Relaxed structures from a DFT study of atomic F adsorbed on Si(100)-(2×1), with one Br on each dimer atom

They can include metastable forms and reference structures, such as a clean host or a free molecule. Learned potentials proposed many of the starting structures, and made any amorphous part.

A slab (Br8FH16Si56, net moment 1 μB), relaxed in r2SCAN+rVV10 with the first 32 atoms held:
81
Lattice="10.8715 0 0 0 10.8715 0 0 0 28" pbc="T T F"
H 0.806 0.806 5.004
H 6.24 0.804 5
H 1.912 1.912 5.004
H 7.349 1.914 5
H 3.524 3.524 5.004
H 8.958 3.522 5
H 4.63 4.63 5.004
H 10.067 4.632 5
H 0.804 6.24 5
H 6.242 6.242 5.004
H 1.914 7.349 5
H 7.348 7.348 5.004
H 3.522 8.958 5
H 8.959 8.959 5.004
H 4.632 10.067 5
H 10.066 10.066 5.004
Si 0 0 5.927
Si 5.436 0 5.927
Si 2.718 2.718 5.927
Si 8.154 2.718 5.927
Si 0 5.436 5.927
Si 5.436 5.436 5.927
Si 2.718 8.154 5.927
Si 8.154 8.154 5.927
Si 4.077 1.359 7.286
Si 9.513 1.359 7.286
Si 1.359 4.077 7.286
Si 6.795 4.077 7.286
Si 4.077 6.795 7.286
Si 9.513 6.795 7.286
Si 1.359 9.513 7.286
Si 6.795 9.513 7.286
Si 2.733 0.002 8.644
Si 8.127 0.024 8.646
Si 5.449 2.695 8.641
Si 10.853 2.738 8.647
Si 8.198 5.403 8.647
Si 2.693 5.456 8.645
Si 0.02 8.122 8.635
Si 5.416 8.176 8.636
Si 4.056 4.057 9.925
Si 6.803 6.788 9.898
Si 9.505 9.494 9.906
Si 1.354 1.376 9.95
Si 6.783 1.366 10.081
Si 9.536 4.064 10.106
Si 1.351 6.79 10.08
Si 4.091 9.542 10.054
Si 5.445 5.412 11.199
Si 8.144 8.144 11.236
Si 10.856 10.849 11.225
Si 2.707 2.734 11.305
Si 2.71 8.198 11.416
Si 5.436 0.008 11.495
Si 8.14 2.712 11.487
Si 0.03 5.424 11.522
Si 4.229 6.842 12.536
Si 9.54 1.234 12.704
Si 6.718 4.165 12.723
Si 9.43 6.839 12.709
Si 6.883 9.456 12.732
Si 1.303 9.588 12.707
Si 3.992 1.418 12.764
Si 1.445 4.009 12.846
Si 0.407 2.187 13.912
Si 7.613 5.975 13.945
Si 5.913 7.679 13.903
Si 10.423 8.588 13.894
Si 2.165 0.513 13.978
Si 5.013 3.159 13.983
Si 8.711 10.285 13.973
Si 3.082 4.506 14.53
F 3.158 6.078 14.87
Br 5.964 2.296 15.803
Br 10.305 2.709 15.846
Br 0.218 7.865 15.892
Br 5.278 8.223 15.957
Br 8.01 5.567 16.092
Br 8.314 10.509 16.15
Br 2.602 10.842 16.084
Br 2.646 3.742 16.565
